Relaxed surfaces of CaIrO3 (Pnma)

Miller indices refer to the conventional cell with roughly a = 5.6 Å, b = 7.6 Å, c = 5.3 Å. A slab's termination, or an adsorbate's site, needn't be the most stable one. Unless it was free, the lattice is the bulk crystal's, which may come from another functional.

A (010) slab (4 Ca, 4 Ir and 12 O atoms, net moment 1.2 μB), relaxed in RPBE with the first 10 atoms held:
20
Lattice="5.4123 0 0 0 5.6952 0 0 0 21.284" pbc="T T F"
O 1.042 1.723 9.043
O 1.664 4.571 9.043
Ir 0 0 9.459
Ir 2.706 2.848 9.459
O 3.748 1.124 9.875
O 4.37 3.972 9.875
O 0.576 0.244 11.409
Ca 5.319 2.499 11.409
O 2.13 3.092 11.409
Ca 2.799 5.347 11.409
O 3.085 2.711 7.472
O 5.034 5.559 7.472
Ca 2.802 0.406 7.717
Ca 5.317 3.253 7.717
O 3.975 1.168 12.881
O 4.143 4.016 12.881
Ir 2.571 2.556 13.347
Ir 0.135 5.404 13.347
O 1.346 1.184 13.88
O 1.36 4.032 13.88

A (010) slab (4 Ca, 4 Ir and 12 O atoms, net moment 1.2 μB), relaxed in RPBE with the first 10 atoms held:
20
Lattice="5.4123 0 0 0 5.6952 0 0 0 21.284" pbc="T T F"
O 1.346 1.184 6.154
O 1.36 4.032 6.154
Ir 2.571 2.556 6.687
Ir 0.135 5.404 6.687
O 3.975 1.168 7.153
O 4.143 4.016 7.153
O 0.576 0.244 8.625
Ca 5.319 2.499 8.625
O 2.13 3.092 8.625
Ca 2.799 5.347 8.625
O 3.704 1.041 10.241
O 4.414 3.889 10.241
Ir 2.702 2.801 10.577
Ir 0.004 5.648 10.577
O 1.016 1.706 10.999
O 1.69 4.554 10.999
Ca 2.802 0.362 12.344
Ca 5.316 3.21 12.344
O 3.071 2.669 12.566
O 5.048 5.517 12.566

A (010) slab with N added as an adsorbate (4 Ca, 4 Ir, 1 N and 12 O atoms, net moment 2.4 μB), relaxed in RPBE with the first 10 atoms held:
21
Lattice="5.4123 0 0 0 5.6952 0 0 0 21.284" pbc="T T F"
O 3.085 2.711 6.222
O 5.034 5.559 6.222
Ca 2.802 0.406 6.467
Ca 5.317 3.253 6.467
O 1.042 1.723 7.793
O 1.664 4.571 7.793
Ir 0 0 8.209
Ir 2.706 2.848 8.209
O 3.748 1.124 8.625
O 4.37 3.972 8.625
O 0.639 0.265 10.119
O 2.256 3.003 10.242
Ca 2.861 5.327 10.223
Ca 5.381 2.541 10.255
O 3.908 1.169 11.629
O 4.323 4.094 11.584
Ir 0.147 5.622 12.065
Ir 2.754 2.727 12.324
O 1.093 1.668 12.433
O 1.503 4.489 12.692
N 3.364 2.806 13.871

A (010) slab (4 Ca, 4 Ir and 12 O atoms, net moment 1.2 μB), relaxed in RPBE with the first 10 atoms held:
20
Lattice="5.4123 0 0 0 5.6952 0 0 0 21.284" pbc="T T F"
O 3.085 2.711 6.222
O 5.034 5.559 6.222
Ca 2.802 0.406 6.467
Ca 5.317 3.253 6.467
O 1.042 1.723 7.793
O 1.664 4.571 7.793
Ir 0 0 8.209
Ir 2.706 2.848 8.209
O 3.748 1.124 8.625
O 4.37 3.972 8.625
O 0.628 0.281 10.137
O 2.078 3.129 10.137
Ca 5.26 2.524 10.242
Ca 2.858 5.371 10.241
O 3.97 1.191 11.666
O 4.148 4.039 11.667
Ir 2.56 2.616 12.1
Ir 0.146 5.464 12.1
O 1.328 1.25 12.633
O 1.379 4.098 12.632

A (010) slab with CH3 added as an adsorbate (1 C, 16 Ca, 3 H, 16 Ir and 48 O atoms, net moment 12.6 μB), relaxed in r2SCAN with the first 40 atoms held:
84
Lattice="5.2961 5.632 0 -5.2961 5.632 0 0 0 28.8272" pbc="T T F"
O 2.275 2.972 6.207
O -4.923 5.788 6.207
O 0.373 5.788 6.207
O 2.275 8.604 6.207
Ca 0.081 2.418 6.425
Ca -2.729 5.234 6.425
Ca 2.568 5.234 6.425
Ca 0.081 8.05 6.425
O -0.981 3.902 7.756
O -1.667 6.718 7.756
O 3.629 6.718 7.756
O -0.981 9.534 7.756
Ir -2.636 2.814 8.157
Ir -0.012 5.63 8.157
Ir 5.284 5.63 8.157
Ir -2.636 8.446 8.157
O 0.976 1.736 8.517
O -3.624 4.552 8.517
O 1.672 4.552 8.517
O 0.976 7.368 8.517
O -2.075 2.587 10.089
Ca 0.107 3.184 10.089
O -0.573 5.403 10.089
O 4.723 5.403 10.089
Ca -2.755 6 10.089
Ca 2.541 6 10.089
O -2.075 8.219 10.089
Ca 0.107 8.816 10.089
O 1.006 1.709 11.595
O -3.654 4.525 11.595
O 1.642 4.525 11.595
O 1.006 7.341 11.595
Ir 0 0 12.003
Ir -2.648 2.816 12.003
Ir 2.648 2.816 12.003
Ir 0 5.632 12.003
O -1.006 3.923 12.41
O -1.642 6.739 12.41
O 3.654 6.739 12.41
O -1.006 9.555 12.41
Ca -0.109 2.458 13.927
O 2.084 3.037 13.915
Ca -2.532 5.271 13.924
Ca 2.741 5.271 13.912
O -4.735 5.84 13.904
O 0.554 5.858 13.924
Ca -0.115 8.084 13.927
O 2.084 8.666 13.913
O -1.025 3.957 15.397
O -1.64 6.757 15.427
O 3.647 6.757 15.393
O -1.014 9.576 15.42
Ir -2.656 2.843 15.834
Ir 2.645 2.841 15.842
Ir 5.274 5.651 15.819
Ir 0.002 5.653 15.854
O 0.987 1.734 16.208
O -3.663 4.552 16.221
O 1.647 4.554 16.236
O 0.998 7.372 16.24
O -2.022 2.602 17.688
O -0.595 5.363 17.732
O 4.747 5.46 17.683
Ca -2.794 6.004 17.748
O -2.026 8.199 17.72
Ca 0.194 3.148 17.822
Ca 2.558 5.999 17.787
Ca 0.16 8.859 17.79
O 1.329 1.694 19.223
O 1.478 4.509 19.195
O 1.262 7.344 19.17
O -3.823 4.525 19.276
Ir -2.468 3.079 19.619
Ir 2.862 3.09 19.647
Ir -0.08 5.89 19.614
Ir 0.032 0.244 19.789
O -1.312 1.567 20.034
O -1.22 4.399 20.162
O 4.08 4.4 20.22
O -1.299 7.231 20.155
H -3.512 5.836 21.698
C -4.594 5.967 21.722
H 0.459 1.318 22.127
H 0.224 10.811 22.302

A (301) slab (24 Ca, 24 Ir and 72 O atoms, net moment 23.2 μB), relaxed in r2SCAN with the first 53 atoms held:
120
Lattice="7.657 0 0 0 16.857 0 0 0 26.2353" pbc="T T F"
Ca 1.914 12.256 11.049
O 0.407 0.036 11.128
O 3.421 0.036 11.128
Ca 1.914 4.029 11.12
O 1.914 14.512 11.215
O 4.236 2.733 11.445
O 7.25 2.733 11.445
O 5.743 5.93 11.647
Ir 0 6.547 11.623
Ir 3.829 6.547 11.623
O 1.914 7.164 11.598
Ir 0 14.975 11.623
Ir 3.829 14.975 11.623
O 0.407 10.361 11.8
O 3.421 10.361 11.8
O 5.743 15.439 12.03
Ca 5.743 9.065 12.125
O 4.236 13.058 12.117
O 7.25 13.058 12.117
Ca 5.743 0.838 12.197
Ca 1.914 0.391 12.818
O 0.407 5.028 12.898
O 3.421 5.028 12.898
Ca 1.914 9.021 12.89
O 1.914 2.647 12.985
O 4.236 7.725 13.215
O 7.25 7.725 13.215
Ir 0 3.11 13.392
Ir 3.829 3.11 13.392
O 5.743 10.922 13.417
Ir 0 11.539 13.392
Ir 3.829 11.539 13.392
O 1.914 12.155 13.368
O 0.407 15.352 13.57
O 3.421 15.352 13.57
O 5.743 3.574 13.8
O 4.236 1.193 13.887
O 7.25 1.193 13.887
Ca 5.743 14.057 13.895
Ca 5.743 5.83 13.966
Ca 1.914 5.382 14.588
O 0.407 10.019 14.667
O 3.421 10.019 14.667
Ca 1.914 14.012 14.659
O 1.914 7.638 14.754
O 4.236 12.716 14.984
O 7.25 12.716 14.984
O 1.914 0.29 15.137
Ir 0 8.102 15.162
Ir 3.829 8.102 15.162
O 5.743 15.914 15.186
Ir 0 16.53 15.162
Ir 3.829 16.53 15.162
O 1.914 4.473 7.502
Ca 1.914 2.136 7.613
O 0.187 6.736 7.658
O 3.642 6.736 7.658
Ir 0.05 4.937 8.061
Ir 3.779 4.937 8.061
O 0.343 0.402 8.283
O 3.486 0.402 8.283
O 5.743 5.312 8.525
O 4.055 3.069 8.557
O 7.431 3.069 8.557
Ca 5.743 7.497 8.672
Ca 5.743 16.039 8.687
Ca 1.914 7.292 9.194
O 0.198 11.78 9.229
O 3.63 11.78 9.229
Ca 1.914 15.9 9.34
O 1.914 9.587 9.426
O 1.914 2.145 9.837
O 4.23 14.648 9.768
O 7.256 14.648 9.768
O 5.743 0.958 9.908
Ir 0.005 1.539 9.851
Ir 3.823 1.539 9.851
Ir 0.043 10.093 9.883
Ir 3.786 10.093 9.883
O 0.405 5.361 10.122
O 3.423 5.361 10.122
Ca 5.743 12.803 10.247
O 4.204 8.102 10.328
O 7.282 8.102 10.328
O 5.743 10.5 10.345
Ca 5.743 4.042 10.354
O 0.36 3.553 15.391
O 3.468 3.553 15.391
O 4.09 6.15 15.426
O 7.396 6.15 15.426
O 5.743 8.506 15.604
Ca 5.743 11.029 15.705
Ca 5.743 2.35 15.767
Ca 1.914 11.204 15.879
Ca 1.914 2.129 16.366
O 0.2 15.103 16.487
O 3.628 15.103 16.487
O 4.147 0.893 16.686
O 7.338 0.893 16.686
O 1.914 5.481 16.885
O 5.743 4.325 17.03
Ir 3.89 4.975 16.985
Ir 7.596 4.975 16.985
O 1.914 13.179 17.012
O 0.214 8.436 17.182
O 3.614 8.436 17.182
Ca 5.743 16.327 17.505
Ir 3.831 13.659 17.592
Ir 7.655 13.659 17.592
Ca 5.743 7.485 17.75
O 5.743 9.995 18.002
Ir 0.01 10.217 18.01
Ir 3.819 10.217 18.01
O 1.914 10.262 18.091
O 5.743 14.173 18.075
Ca 1.914 7.234 18.203
O 3.962 12.068 18.407
O 7.524 12.068 18.407
O 4.005 5.95 18.549
O 7.48 5.95 18.549

A (001) slab (8 Ca, 8 Ir and 24 O atoms, net moment 11.8 μB), relaxed in r2SCAN with the first 15 atoms held:
40
Lattice="5.632 0 0 0 7.657 0 0 0 25.6122" pbc="T T F"
Ca 0.368 1.914 11.057
Ir 2.816 0 11.164
Ir 2.816 3.829 11.164
Ca 5.264 5.743 11.271
O 2.587 1.914 11.737
O 1.107 4.236 12.17
O 1.107 7.25 12.17
O 3.923 4.236 12.806
O 3.923 7.25 12.806
O 5.403 1.914 13.239
Ca 2.448 5.743 13.705
Ir 0 0 13.812
Ir 0 3.829 13.812
Ca 3.184 1.914 13.919
O 0.229 5.743 14.385
O 3.959 3.998 7.627
O 0.593 5.743 7.638
O 3.959 7.484 7.631
Ca 2.699 5.741 8.319
Ca 3.156 1.913 8.643
Ir 5.486 4.162 8.633
Ir 5.487 7.321 8.637
O 1.592 0.202 9.487
O 1.591 3.626 9.481
O 4.485 0.541 10.111
O 4.483 3.279 10.107
O 3.059 5.742 10.56
O 1.771 0.275 14.601
O 1.717 3.462 14.777
O 4.501 3.458 15.373
O 4.487 0.405 15.478
O 2.936 5.814 15.945
Ir 2.61 0.139 16.382
Ir 2.752 3.897 16.485
Ca 5.306 5.77 16.643
O 2.851 1.938 16.998
Ca 5.448 2.171 17.002
O 1.112 4.101 17.321
O 1.007 7.62 17.309
O 4.002 4.138 17.814
